Relaxed point defects in Ba3SrTi4O12 (I4mm)

Each is one defect in a periodic cell, named by the atoms that it adds and removes. Nearby atoms may have rearranged, and its site needn't be the most stable one. Unless it was free, the lattice is the bulk crystal's, which may come from another functional.

O in place of one Ba atom (Ba11O49Sr4Ti16, charge -1, atomic moments summing to 0.9 μB), loosely relaxed in r2SCAN:
80
Lattice="-7.9115 7.9115 0 7.9115 7.9115 0 0 7.9115 -8.1232" pbc="T T T"
Sr -4.01 11.899 -8.094
Sr 3.858 11.87 -8.087
O -2.019 9.835 -8.007
O -3.904 9.922 -6.164
O 2.03 11.875 -6.166
O -3.916 13.832 -6.197
O 3.991 13.838 -6.208
O -5.911 15.842 -6.193
O 1.992 15.839 -6.195
O -1.949 15.872 -6.186
O 5.954 15.872 -6.172
O -3.911 17.85 -6.206
Ti -2.028 17.763 -6.179
O 0.038 17.809 -6.168
O -1.953 19.815 -6.188
O 2.03 19.802 -6.22
O 0.041 21.797 -6.2
Ti 1.868 9.921 -6.081
O -1.997 11.857 -6.088
Ti -1.978 13.735 -6.103
Ti 1.883 13.795 -6.11
Ti 5.891 13.836 -6.07
Ti -5.971 13.858 -6.07
O 0.017 13.91 -6.131
Ti 1.947 17.779 -6.059
O 0.002 9.836 -6.05
Ti -1.991 9.871 -5.906
O 2.001 9.88 -4.188
O -5.952 13.878 -4.206
O -1.938 13.888 -4.198
O 1.962 13.877 -4.206
O 5.994 13.946 -4.232
O -1.952 17.788 -4.163
O 2.011 17.797 -4.216
O -1.955 9.866 -4.06
Ba -3.985 11.889 -4.078
Ba 0.012 11.886 -4.071
Ba 3.92 11.895 -4.127
Ba -3.98 15.798 -4.126
Sr 0.007 15.769 -4.091
Ba 3.924 15.795 -4.076
Ba 0.015 19.807 -4.128
Sr 0.009 7.889 -4.011
O 5.905 11.965 -2.352
Ti 5.943 9.871 -2.282
O 0.08 17.703 -2.305
O 0.031 6.021 -2.161
O 2.008 7.939 -2.126
O -1.938 7.956 -2.088
O -3.915 9.931 -2.059
O 0.049 9.89 -2.103
O 4.063 9.951 -2.061
O -5.884 11.883 -2.133
O -1.951 11.897 -2.101
O 2.02 11.88 -2.113
O -3.92 13.846 -2.103
O 0.04 13.89 -2.132
O 3.984 13.86 -2.105
O 2.009 15.83 -2.121
O -1.927 15.877 -2.132
Ti -2.032 9.855 -1.99
Ti 1.944 9.884 -1.996
Ti -2.023 13.81 -2.005
Ti 1.965 13.86 -2.009
Ti -1.982 5.856 -1.947
Ti 1.892 5.877 -1.94
Ti -6.002 9.934 -1.945
O -1.282 2.847 -0.526
O -2.019 5.899 -0.105
O 2.036 5.936 -0.106
O -5.915 9.902 -0.109
O -1.969 9.932 -0.068
O 2.038 9.933 -0.132
O 2.019 13.829 -0.134
O -1.971 13.861 -0.141
Ba -3.975 7.899 -0.027
Ba -0.005 7.87 -0.028
Ba 3.929 7.9 -0.043
Ba 0.002 11.88 -0.034
Ba 0.015 15.825 -0.038

O in place of one Ba atom (Ba11O49Sr4Ti16, charge -3, atomic moments summing to 0.8 μB), loosely relaxed in r2SCAN:
80
Lattice="-7.9115 7.9115 0 7.9115 7.9115 0 0 7.9115 -8.1232" pbc="T T T"
Sr 3.9 19.755 -8.052
O -1.929 21.781 -8.106
O -2.019 11.827 -6.217
O 2.002 11.842 -6.192
O -3.979 13.802 -6.231
O 0.01 13.813 -6.227
O 3.967 13.811 -6.237
O -1.958 15.806 -6.246
O 1.953 15.793 -6.223
O -3.945 17.771 -6.154
O 0.012 17.77 -6.22
O 3.943 17.778 -6.179
O -2.008 19.749 -6.226
O 1.992 19.738 -6.208
Ti -2.007 9.836 -6.083
Ti 1.865 9.84 -6.086
O -0.009 9.931 -6.098
Ti -2.043 13.818 -6.13
Ti 1.911 13.8 -6.1
Ti -6.037 13.885 -6.095
Ti 5.91 13.876 -6.079
O -5.924 15.802 -6.128
O 5.91 15.812 -6.129
Ti -2.057 17.775 -6.098
Ti 1.932 17.795 -6.061
O -0.003 21.705 -6.129
O -1.937 13.885 -4.362
O -1.974 9.827 -4.203
O 1.936 9.841 -4.197
O -5.992 13.837 -4.212
O 5.925 13.835 -4.198
O 1.944 13.855 -4.234
Sr -0.052 15.797 -4.179
O -1.926 17.734 -4.222
O 1.903 17.73 -4.217
Sr -0.033 7.898 -4.071
Ba 3.911 11.84 -4.142
Ba -3.94 15.729 -4.051
Ba 3.918 15.808 -4.124
Ba -0.022 19.743 -4.122
Ba -3.938 11.907 -4.032
Ba -0.101 11.916 -4.035
O -0.073 5.927 -2.176
O -2.009 7.829 -2.166
O 5.869 7.974 -2.151
O 3.939 9.892 -2.171
O -6.037 11.791 -2.15
O 5.948 11.821 -2.181
O 1.933 11.853 -2.155
O 0.099 13.921 -2.177
O 2.078 15.787 -2.171
O 3.754 5.854 -2.077
O 1.919 7.9 -2.148
O -0.007 9.804 -2.148
O -3.997 9.859 -2.144
O -1.995 11.681 -2.087
O 3.945 13.755 -2.138
O -0.016 17.679 -2.091
Ti 1.981 5.849 -2.013
Ti -1.961 5.948 -2.043
Ti -2.059 9.91 -2.01
Ti 1.913 9.854 -2.049
Ti 5.849 9.958 -1.955
Ti 2.054 13.83 -1.958
Ti -5.986 9.784 -1.908
Ti -0.939 14.94 -1.079
O 0.074 0.336 -0.209
O -2.019 5.854 -0.178
O 2.005 9.903 -0.175
O 1.923 5.86 -0.115
Ba -0.03 7.884 -0.061
Ba 3.882 7.863 -0.061
O -2.034 9.844 -0.112
O -5.783 10 -0.097
O 5.754 9.987 -0.125
Ba -0.049 11.821 -0.059
Sr -3.902 11.938 -0.094
O 2.031 13.731 -0.12
Ba -0.023 3.87 -0.03
Ba -4.009 7.896 -0.011

O in place of one Sr atom (Ba12O49Sr3Ti16, charge -2), loosely relaxed in r2SCAN:
80
Lattice="-7.9115 7.9115 0 7.9115 7.9115 0 0 7.9115 -8.1232" pbc="T T T"
Sr 3.921 11.894 -8.072
Sr 3.934 19.773 -8.101
O 0.027 9.915 -6.204
O -1.967 11.89 -6.226
O 2.022 11.86 -6.188
O -3.915 13.836 -6.205
O 3.986 13.823 -6.207
O 0.038 13.858 -6.189
O -5.878 15.824 -6.213
O -1.947 15.837 -6.202
O 2.001 15.828 -6.204
O 5.916 15.827 -6.213
O -3.926 17.819 -6.178
O 0.038 17.802 -6.194
O 3.994 17.832 -6.204
O -1.969 19.776 -6.215
O 2.03 19.787 -6.209
O 0.027 21.73 -6.205
Ti -2.009 13.847 -6.071
Ti 1.956 13.844 -6.08
Ti -2.015 17.816 -6.07
Ti 1.955 17.817 -6.081
Ti -1.965 9.849 -6.002
Ti 1.902 9.843 -6
Ti -6.009 13.896 -6.009
Ti 5.933 13.875 -6.015
O 1.999 9.905 -4.164
O -1.985 9.958 -4.187
O -5.882 13.818 -4.182
O 5.872 13.755 -4.205
O -1.926 13.891 -4.214
O 1.976 13.875 -4.212
O -1.923 17.776 -4.204
O 1.977 17.783 -4.214
Ba 3.921 7.92 -4.075
Ba -3.957 11.879 -4.117
Ba 0.006 11.869 -4.09
Ba 3.937 11.854 -4.095
Ba 3.938 15.834 -4.135
Ba 0.011 19.777 -4.105
Sr 0.009 15.834 -4.038
O -0.956 7.462 -2.435
O 0.029 13.877 -2.15
O -1.908 15.838 -2.162
O 1.997 7.909 -2.058
O -2.249 8.056 -2.137
O -3.911 9.912 -2.104
O 3.997 9.888 -2.123
O -5.774 11.821 -2.107
O -1.974 11.913 -2.134
O 2.007 11.876 -2.128
O 5.94 11.854 -2.129
O 3.97 13.81 -2.112
O -3.893 13.868 -2.131
O 2.001 15.825 -2.148
O 0.052 17.8 -2.136
O 0.16 5.592 -2.044
Ti -1.954 5.891 -2.044
Ti 1.939 5.929 -2.008
Ti 1.878 9.844 -2.026
Ti -5.939 9.912 -1.982
Ti 5.889 9.915 -2.001
Ti -2.015 10.049 -1.992
O 0.004 9.974 -2.04
Ti 2.001 13.832 -1.996
Ti -1.993 13.903 -1.998
O -1.952 5.956 -0.18
O 5.941 9.903 -0.151
O 2.063 5.888 -0.114
O -5.889 9.903 -0.121
O 2.029 9.936 -0.137
O -1.999 9.964 -0.125
O -1.97 13.849 -0.149
O 2.019 13.83 -0.136
Ba 0.009 3.94 -0.004
Ba -3.97 7.915 -0.011
Ba 0.01 7.916 -0.015
Ba 3.946 7.924 -0.032
Ba 0.015 11.898 -0.022
Ba 0.003 15.824 -0.019

O in place of one Sr atom (Ba12O49Sr3Ti16, charge -1, atomic moments summing to 0.9 μB), loosely relaxed in r2SCAN:
80
Lattice="-7.9115 7.9115 0 7.9115 7.9115 0 0 7.9115 -8.1232" pbc="T T T"
Ba 0.005 7.92 -8.119
Sr -3.993 11.846 -8.059
Ba 0.009 11.847 -8.117
Sr 3.897 11.884 -8.05
O -1.976 19.764 -6.253
O 0.021 9.914 -6.192
O -1.966 11.884 -6.199
O 2.018 11.859 -6.186
O -3.916 13.836 -6.191
O 3.982 13.817 -6.22
O 0.043 13.865 -6.188
O -5.873 15.824 -6.217
O -1.942 15.836 -6.207
O 2.004 15.83 -6.189
O 5.915 15.826 -6.184
O -3.928 17.815 -6.18
O 0.043 17.795 -6.184
O 3.997 17.836 -6.19
O 2.029 19.787 -6.195
O 0.028 21.729 -6.206
Ti -2.01 13.838 -6.065
Ti 1.958 13.843 -6.072
Ti -2.014 17.807 -6.066
Ti 1.959 17.816 -6.066
Ti -1.965 9.839 -5.98
Ti 1.902 9.841 -5.997
Ti -6.01 13.898 -5.997
Ti 5.923 13.853 -6.045
O -1.99 9.95 -4.154
O 2.001 9.902 -4.164
O 5.869 13.677 -4.24
O -5.898 13.828 -4.171
O -1.919 13.898 -4.203
O 1.983 13.878 -4.204
O -1.924 17.783 -4.203
O 1.985 17.779 -4.202
Ba 3.917 7.915 -4.086
Ba 3.924 11.847 -4.105
Ba -3.969 11.892 -4.114
Ba 0.016 11.871 -4.102
Sr 0.006 15.835 -4.063
Ba 3.949 15.823 -4.115
Ba 0.018 19.786 -4.1
O -1.137 7.465 -2.908
O -1.905 15.842 -2.161
O -3.888 9.904 -2.108
O 4.006 9.889 -2.12
O 0.015 9.964 -2.05
O -5.827 11.849 -2.109
O 5.942 11.847 -2.115
O -1.955 11.945 -2.128
O 2.033 11.885 -2.124
O -3.897 13.869 -2.118
O 0.049 13.886 -2.14
O 4.028 13.861 -2.138
O 2.012 15.833 -2.141
O 0.052 17.795 -2.136
Ti -1.998 5.784 -2.021
O 0.094 5.751 -1.994
Ti 1.944 5.948 -1.995
O 2.008 7.912 -2.049
O -2.008 8.042 -2.035
Ti -5.956 9.905 -1.988
Ti 1.887 9.854 -2.021
Ti 5.883 9.867 -1.992
Ti -2.009 10.115 -1.992
Ti 1.959 13.837 -2
Ti -2.012 13.918 -1.993
O -1.975 5.916 -0.16
O 2.061 5.891 -0.112
O -5.886 9.909 -0.131
O -1.997 9.947 -0.142
O 2.033 9.938 -0.135
O 5.938 9.902 -0.15
O 2.038 13.828 -0.148
O -1.967 13.859 -0.147
Ba -3.97 7.908 -0.012
Ba 0.019 7.917 -0.011
Ba 3.943 7.93 -0.009
Ba 0.03 11.892 -0.009

O in place of one Ti atom (Ba12O49Sr4Ti15, charge -2), loosely relaxed in r2SCAN:
80
Lattice="-7.9115 7.9115 0 7.9115 7.9115 0 0 7.9115 -8.1232" pbc="T T T"
Ba 0.081 11.804 -8.11
Ba -4.025 15.916 -8.109
O 2.034 17.855 -8.121
Sr 3.862 11.791 -7.966
O 1.382 9.262 -6.425
O -1.92 11.841 -6.202
O 2.006 12.049 -6.199
O -3.953 13.887 -6.201
O 0.001 13.895 -6.172
O 3.984 13.851 -6.174
O -1.923 15.81 -6.18
O 5.92 15.8 -6.233
O 2 15.865 -6.183
Ti 1.907 17.731 -6.162
O -3.778 17.817 -6.198
O 0.044 17.81 -6.186
O 4.012 17.836 -6.205
O -1.965 19.797 -6.183
O 2.018 19.829 -6.206
O -0.007 21.736 -6.224
Ti -2.078 9.86 -6.107
Ti -5.996 13.744 -6.11
Ti 5.907 13.848 -6.053
Ti -1.986 13.874 -6.065
Ti 1.947 13.81 -6.045
Ti -2.016 17.806 -6.038
O 1.771 7.986 -5.853
O 0.09 9.665 -5.886
O -1.922 9.84 -4.235
O -5.962 13.893 -4.228
O -1.939 13.875 -4.205
O 5.977 13.884 -4.192
O 1.991 17.813 -4.239
Ba 3.88 7.981 -4.129
Ba 0.068 11.788 -4.145
Ba 3.875 11.806 -4.135
Ba -3.953 11.881 -4.127
Ba 7.886 11.876 -4.095
O 1.962 13.881 -4.13
Sr -0.039 15.8 -4.055
Ba 3.954 15.802 -4.097
O -1.941 17.775 -4.137
Sr -0.019 7.907 -3.98
O 2.034 9.947 -3.828
Ti -5.958 9.878 -2.151
O -3.886 9.891 -2.234
O -5.914 11.93 -2.239
O -1.95 11.873 -2.175
O -3.933 13.861 -2.16
O 1.981 15.829 -2.165
O 0.013 17.787 -2.169
O 0.016 5.955 -2.111
O -1.943 7.903 -2.118
O 1.975 7.9 -2.067
O -0.005 9.874 -2.07
Ti 1.933 9.856 -2.069
O 5.94 11.871 -2.101
O 3.984 13.84 -2.089
O 0.029 13.871 -2.127
O -1.939 15.824 -2.137
Ti -2.027 5.923 -1.969
Ti 1.942 5.893 -2.012
Ti -2.025 9.896 -2.008
O 4.024 9.918 -1.988
Ti 5.908 9.892 -2.012
O 2.022 11.934 -1.982
Ti -2.046 13.816 -2.023
Ti 1.933 13.832 -2.025
O -5.773 10.055 -0.408
O -2.014 9.929 -0.151
O -2.014 13.803 -0.166
O -1.906 1.991 -0.085
O -1.992 5.905 -0.113
O 2.026 5.898 -0.145
O -5.912 6.013 -0.072
Ba 3.933 7.892 -0.053
Ba -0.029 11.848 -0.059
Ba -0.033 15.808 -0.089
Ba -0.014 7.907 -0.044
Sr 3.921 11.86 -0.036

O in place of one Ti atom (Ba12O49Sr4Ti15, charge -4), loosely relaxed in r2SCAN:
80
Lattice="-7.9115 7.9115 0 7.9115 7.9115 0 0 7.9115 -8.1232" pbc="T T T"
Sr -3.971 11.853 -8.076
Ba -4.002 15.896 -8.083
Sr 3.839 11.751 -7.942
O -0.053 10.42 -6.177
O -2.033 11.925 -6.229
O 2.03 12.054 -6.21
O -3.9 13.817 -6.18
O 3.994 13.769 -6.18
O 0.015 13.897 -6.176
O -5.83 15.638 -6.227
O 5.743 15.732 -6.218
O -1.919 15.825 -6.171
O 2.034 15.853 -6.193
O -3.744 17.847 -6.2
O 0.066 17.784 -6.173
Ti 2.002 17.804 -6.15
O 4.016 17.846 -6.207
O -1.916 19.786 -6.187
O 2.036 19.76 -6.2
O 0.002 21.778 -6.187
Ti -1.931 9.847 -6.065
Ti -1.986 13.821 -6.056
Ti 1.968 13.815 -6.062
Ti -5.962 13.899 -6.065
Ti 5.918 13.869 -6.051
O -0.155 9.026 -5.965
Ti -1.97 17.799 -6.046
Ba 3.88 7.988 -4.187
O -1.932 9.882 -4.187
Ba 3.883 11.787 -4.172
O -1.911 13.877 -4.182
O 5.99 13.864 -4.173
O 2.005 17.781 -4.203
Ba -3.945 11.866 -4.137
Ba 0.078 11.853 -4.07
O -5.946 13.878 -4.145
O 1.976 13.891 -4.145
Sr 0.008 15.827 -4.102
Ba 3.959 15.822 -4.117
O -1.921 17.775 -4.141
Ba 0.022 19.775 -4.129
Sr 0.082 7.879 -3.872
O 1.955 9.848 -3.871
O -3.894 9.893 -2.162
O -5.886 11.897 -2.178
O -1.943 11.874 -2.151
O -3.914 13.862 -2.158
O -1.917 15.82 -2.152
O 2.002 15.811 -2.155
O 0.027 17.78 -2.192
O 0.039 5.945 -2.12
O -1.916 7.909 -2.146
O 1.988 7.89 -2.06
Ti -5.932 9.884 -2.096
Ti 1.974 9.883 -2.08
O 2.036 11.889 -2.072
O 5.959 11.866 -2.119
O 3.998 13.838 -2.134
O 0.047 13.863 -2.125
Ti -2.018 5.927 -2.004
Ti 1.999 5.91 -2.025
Ti -1.995 9.907 -2
O 0.005 9.877 -2.049
O 4.024 9.901 -2.038
Ti 5.936 9.885 -2.013
Ti -2.011 13.837 -2.013
Ti 1.984 13.828 -2.023
O -5.883 9.952 -0.322
O 2.051 5.907 -0.152
O -1.978 13.814 -0.162
Ba 0.063 3.983 -0.087
O -1.986 5.934 -0.147
O -1.98 9.92 -0.145
O 6.016 9.879 -0.119
O 2.049 13.8 -0.15
Ba 0.085 15.821 -0.093
Ba 0.017 7.922 -0.008
Ba 3.954 7.907 -0.04
O 2.038 9.927 -0.037
Ba 0.016 11.86 -0.015

O in place of one Ti atom (Ba12O49Sr4Ti15, charge -1, atomic moments summing to 0.9 μB), loosely relaxed in r2SCAN:
80
Lattice="-7.9115 7.9115 0 7.9115 7.9115 0 0 7.9115 -8.1232" pbc="T T T"
O 2.033 17.856 -8.105
Sr 3.84 11.763 -7.99
O 1.545 9.451 -6.231
O -1.923 11.835 -6.2
O 2.002 12.044 -6.206
O -3.963 13.886 -6.202
O -0.005 13.893 -6.163
O 3.996 13.872 -6.174
O -1.927 15.805 -6.168
O 5.975 15.834 -6.224
O 1.986 15.854 -6.174
Ti 1.88 17.707 -6.153
O -3.793 17.812 -6.206
O 0.027 17.799 -6.179
O 3.982 17.838 -6.185
O -1.95 19.805 -6.176
O 2.015 19.806 -6.185
O 0.027 21.775 -6.217
Ti -2.141 9.871 -6.121
Ti -5.973 13.68 -6.128
Ti 5.904 13.84 -6.061
Ti -1.987 13.873 -6.062
O 1.794 8.124 -6.001
O 0.219 9.716 -6.022
Ti 1.94 13.805 -6.048
Ti -2.026 17.8 -6.042
O -1.879 9.84 -4.253
O -5.966 13.934 -4.251
O -1.943 13.87 -4.203
O 5.987 13.886 -4.195
O 1.978 17.802 -4.219
Ba 3.898 7.964 -4.116
Ba 0.05 11.814 -4.12
Ba 3.865 11.797 -4.146
Ba -3.959 11.874 -4.1
O 1.955 13.874 -4.131
Sr -0.041 15.799 -4.052
Ba 3.949 15.8 -4.095
O -1.949 17.774 -4.139
Ba -0.02 19.775 -4.094
Sr -0.045 7.873 -3.985
O 1.994 9.912 -3.83
O -3.9 9.899 -2.21
O -5.912 11.92 -2.204
O -1.949 11.872 -2.169
O -3.937 13.859 -2.157
O 1.975 15.821 -2.179
O 0.004 17.782 -2.181
O 0.019 5.954 -2.121
O -1.945 7.907 -2.127
Ti 1.926 9.849 -2.057
Ti -5.972 9.863 -2.139
O 5.941 11.872 -2.111
O 3.981 13.836 -2.099
O 0.024 13.869 -2.125
O -1.941 15.824 -2.137
Ti -2.033 5.911 -1.979
Ti 1.945 5.901 -2.003
O 1.974 7.9 -2.047
Ti -2.02 9.888 -2
O -0.009 9.874 -2.048
O 4.018 9.914 -1.992
Ti 5.905 9.885 -2.019
O 2.014 11.928 -1.985
Ti -2.05 13.804 -2.012
Ti 1.937 13.826 -2.035
O -5.85 9.969 -0.358
O -1.997 13.813 -0.158
O -1.907 1.988 -0.078
O -1.991 5.903 -0.12
O 2.012 5.902 -0.141
O -5.91 6.002 -0.069
Ba 3.931 7.881 -0.051
O -2.01 9.923 -0.147
Ba -0.036 11.838 -0.052
Sr 3.928 11.856 -0.073
Ba -0.019 15.803 -0.115
Ba 0.057 3.912 -0.02
Ba -0.026 7.899 -0.04
Ba -4.001 7.984 -0.019

O in place of one Ti atom (Ba12O49Sr4Ti15, charge -3, atomic moments summing to 0.9 μB), loosely relaxed in r2SCAN:
80
Lattice="-7.9115 7.9115 0 7.9115 7.9115 0 0 7.9115 -8.1232" pbc="T T T"
Sr 3.896 19.778 -8.118
Sr 3.832 11.765 -7.982
O -0.034 10.139 -6.25
O -3.919 9.952 -6.189
O -1.918 11.861 -6.205
O 2.051 12.073 -6.218
O -3.869 13.733 -6.193
O 0.022 13.907 -6.18
O 4.029 13.889 -6.178
O -5.698 15.598 -6.244
O -1.94 15.819 -6.178
O 2.024 15.873 -6.187
O 5.942 15.873 -6.247
O 0.037 17.802 -6.185
O -3.768 17.879 -6.217
O -1.921 19.837 -6.18
O 2.027 19.763 -6.196
O 0.027 21.798 -6.19
Ti -2.098 9.875 -6.081
Ti -1.999 13.831 -6.053
Ti 1.943 13.841 -6.062
Ti 5.921 13.846 -6.061
Ti -5.981 13.856 -6.06
Ti 1.914 17.802 -6.147
Ti -2.007 17.782 -6.05
O 0.445 8.948 -5.846
O -1.91 5.999 -4.193
Ba 3.856 7.986 -4.175
O -1.906 9.844 -4.216
Ba 3.876 11.802 -4.169
O -1.917 13.873 -4.19
O 1.97 13.89 -4.154
O -1.932 17.777 -4.16
O 1.986 17.795 -4.206
Ba 0.074 11.809 -4.137
Ba -3.962 11.878 -4.106
O -5.953 13.864 -4.147
Sr -0.012 15.819 -4.064
Ba 3.942 15.818 -4.1
Ba 0.002 19.776 -4.108
O 1.998 9.896 -3.862
Sr -0.014 7.83 -3.806
O -3.898 9.897 -2.175
O -5.888 11.899 -2.16
O -1.944 11.874 -2.161
O -1.926 15.826 -2.153
O 1.983 15.816 -2.169
O 0.012 17.794 -2.176
O 0.032 5.928 -2.094
O -1.935 7.905 -2.116
O 1.974 7.89 -2.059
Ti -5.953 9.879 -2.092
O -0.005 9.875 -2.058
Ti 1.959 9.883 -2.085
O 4.006 9.905 -2.052
O 2.017 11.897 -2.059
O 5.945 11.88 -2.146
O 3.99 13.837 -2.131
O -3.918 13.861 -2.146
O 0.031 13.866 -2.139
Ti -2.038 5.91 -1.981
Ti 1.985 5.91 -2.011
Ti -2.005 9.918 -1.992
Ti 5.904 9.894 -2.016
Ti -2.014 13.844 -2.015
Ti 1.947 13.826 -2.025
O -5.878 9.946 -0.315
O -1.969 13.835 -0.158
O 2.024 13.8 -0.155
Ba 0.065 3.96 -0.056
O -1.985 5.904 -0.131
O 2.045 5.918 -0.139
Ba -7.848 7.939 -0.066
Ba 3.943 7.912 -0.051
O -1.986 9.935 -0.139
O 5.932 9.929 -0.142
Ba 0.008 7.92 -0.019
Ba -4 7.976 -0.001
O 2.037 9.934 -0.018
Ba 0.002 11.869 -0.038

Ba in place of one O atom (Ba13O47Sr4Ti16, charge +4), loosely relaxed in r2SCAN:
80
Lattice="-7.9115 7.9115 0 7.9115 7.9115 0 0 7.9115 -8.1232" pbc="T T T"
Ba 3.978 15.806 -8.091
O 2.163 17.932 -7.979
Sr -3.91 11.931 -7.944
Ti 2.1 9.986 -6.669
O 0.099 9.885 -6.326
O 3.933 13.779 -6.252
O -2.012 19.747 -6.258
Ti 5.802 13.756 -6.167
O -3.939 13.861 -6.174
O 0.019 13.884 -6.171
O -1.963 15.841 -6.201
O 1.998 15.832 -6.152
O -5.931 15.904 -6.196
O 3.915 9.883 -6.129
O 1.979 11.763 -6.09
O -5.893 11.884 -6.073
O -1.96 11.896 -6.149
Ti -2.041 13.863 -6.11
Ti 1.917 13.933 -6.051
O 5.96 15.783 -6.136
Ti -1.983 17.776 -6.066
O 0.044 17.797 -6.148
O 0.007 21.753 -6.139
O -3.851 9.907 -6.031
Ti -1.929 9.85 -6.015
Ti -6.008 13.913 -6.024
Ti 1.95 17.859 -6.008
O 1.922 6.085 -4.171
Ba 1.319 9.572 -4.151
O -1.624 9.807 -4.17
O 5.81 13.712 -4.218
O 1.967 13.878 -4.196
O -1.969 13.953 -4.178
O -1.948 17.776 -4.218
Sr -0.458 7.363 -4.076
Ba -3.942 11.907 -4.093
Ba 3.972 11.902 -4.106
Ba -0.169 12.207 -4.086
Ba -3.832 15.75 -4.084
Ba 3.945 15.805 -4.089
O 1.95 17.758 -4.124
Ba -0.049 19.76 -4.096
Sr -0.042 15.855 -4.048
Ti -5.97 9.93 -2.228
O -3.87 9.902 -2.222
O 1.969 11.772 -2.189
O -5.907 11.885 -2.189
O -0.007 5.914 -2.115
O -1.971 7.845 -2.13
O 1.983 7.999 -2.087
O 3.912 9.888 -2.146
O 5.917 11.841 -2.081
O -1.973 11.9 -2.105
O 3.943 13.785 -2.061
O -3.933 13.858 -2.083
O 0.014 13.898 -2.104
O -1.951 15.844 -2.109
O 1.987 15.822 -2.111
O 0.031 17.788 -2.112
Ti 1.92 5.969 -1.995
Ti -1.974 9.879 -2.004
O 0.104 9.884 -1.967
Ti 5.909 9.894 -1.951
Ti -2.033 13.87 -1.984
Ti 1.938 13.892 -1.973
Ti -2.094 5.862 -1.936
Ti 2.086 9.975 -1.596
O -5.742 10.028 -0.284
Sr -3.891 11.944 -0.177
Ba -0.034 4 -0.055
O -2.023 5.89 -0.076
O 1.992 5.898 -0.142
Ba -3.928 7.884 -0.093
O -2.02 9.901 -0.147
O 5.882 9.911 -0.12
O -2.003 13.828 -0.096
O 1.998 13.794 -0.125
Ba -0.036 7.9 -0.033
Ba -0.032 11.896 -0.008
Ba -0.038 15.796 -0.042

Sr in place of one O atom (Ba12O47Sr5Ti16, charge +4), loosely relaxed in r2SCAN:
80
Lattice="-7.9115 7.9115 0 7.9115 7.9115 0 0 7.9115 -8.1232" pbc="T T T"
Ba 3.986 15.801 -8.105
Sr -3.866 11.903 -7.998
O 2.092 17.876 -8.035
Ti 2.188 9.921 -6.579
O -0.036 9.881 -6.323
O -1.981 19.765 -6.257
O -2.019 11.92 -6.155
O 3.918 13.738 -6.237
O -3.979 13.902 -6.2
O 0.025 13.881 -6.178
O -1.96 15.839 -6.244
O -3.925 17.829 -6.234
O 0.017 17.788 -6.161
Ti -1.866 9.84 -6.054
O -3.964 9.906 -6.054
O -5.899 11.891 -6.11
Ti 5.824 13.741 -6.147
Ti -2.054 13.889 -6.115
O 1.994 15.823 -6.142
O 5.921 15.794 -6.138
Ti -1.887 17.759 -6.078
O 0.027 21.765 -6.15
Ti -5.972 13.798 -6.013
Ti 1.932 13.96 -6.032
Ti 2.06 17.826 -6.027
O 1.898 8.131 -5.929
O 1.882 11.601 -5.841
Sr 0.914 9.724 -4.168
O -1.661 9.837 -4.17
O 5.854 13.721 -4.218
O -5.959 13.861 -4.165
O 1.967 13.92 -4.18
O -2.009 14.006 -4.2
O -1.952 17.761 -4.216
Sr -0.283 7.277 -4.079
Ba -3.907 11.894 -4.095
Ba 3.987 11.867 -4.114
Ba -0.188 12.298 -4.08
Ba -3.917 15.823 -4.089
Ba 4.009 15.791 -4.094
O 1.926 17.763 -4.124
Ba -0.034 19.7 -4.08
Sr -0.045 15.889 -4.03
O 1.864 8.188 -2.348
O 1.924 11.773 -2.28
Ti -5.848 9.836 -2.2
O -3.961 9.897 -2.201
O 0.004 5.902 -2.106
O 3.938 5.998 -2.085
O -1.951 7.871 -2.146
O 3.942 9.939 -2.077
O -5.898 11.891 -2.14
O -2.038 11.933 -2.106
O 5.929 11.855 -2.066
O 3.948 13.785 -2.077
O 0.004 13.921 -2.092
O -1.976 15.847 -2.08
O 1.987 15.821 -2.114
O -0.007 17.778 -2.089
Ti 1.961 5.824 -2.001
Ti -2.052 5.851 -1.952
Ti -1.872 9.874 -2.018
O 0.003 9.981 -1.994
Ti -2.042 13.895 -1.968
Ti 1.963 13.855 -1.99
Ti 5.995 9.886 -1.936
Ti 2.138 9.963 -1.684
O -2.019 9.91 -0.172
O -5.818 9.994 -0.227
Sr -3.829 11.885 -0.158
O -2.014 5.898 -0.093
O 2.002 5.905 -0.134
Ba -3.899 7.883 -0.111
Ba 0.008 7.898 -0.063
O 5.876 9.918 -0.088
O -2.012 13.835 -0.093
O 2.01 13.804 -0.135
Ba -0.005 3.982 -0.02
Ba -0.011 11.889 -0.016
Ba -0.001 15.79 -0.023
